Relaxed crystal structures

PaPt8 (I4/mmm), relaxed in r2SCAN:
{"group": "I4/mmm", "cell": {"a": 8.518, "c": 4.084}, "sites": [["Pa", "2a", 0, 0, 0], ["Pt", "8h", 0.3333, 0.3333, 0], ["Pt", "8i", 0.3335, 0, 0]]}

CrPt8 (I4/mmm), relaxed in r2SCAN:
{"group": "I4/mmm", "cell": {"a": 8.328, "c": 3.906}, "sites": [["Cr", "2a", 0, 0, 0], ["Pt", "8h", 0.3371, 0.3371, 0], ["Pt", "8i", 0.3296, 0, 0]]}

LaPt8 (I4/mmm), relaxed in r2SCAN:
{"group": "I4/mmm", "cell": {"a": 8.663, "c": 4.036}, "sites": [["La", "2a", 0, 0, 0], ["Pt", "8h", 0.3267, 0.3267, 0], ["Pt", "8i", 0.3382, 0, 0]]}

YPt8 (I4/mmm), relaxed in r2SCAN:
{"group": "I4/mmm", "cell": {"a": 8.519, "c": 4.003}, "sites": [["Y", "2a", 0, 0, 0], ["Pt", "8h", 0.331, 0.331, 0], ["Pt", "8i", 0.3348, 0, 0]]}
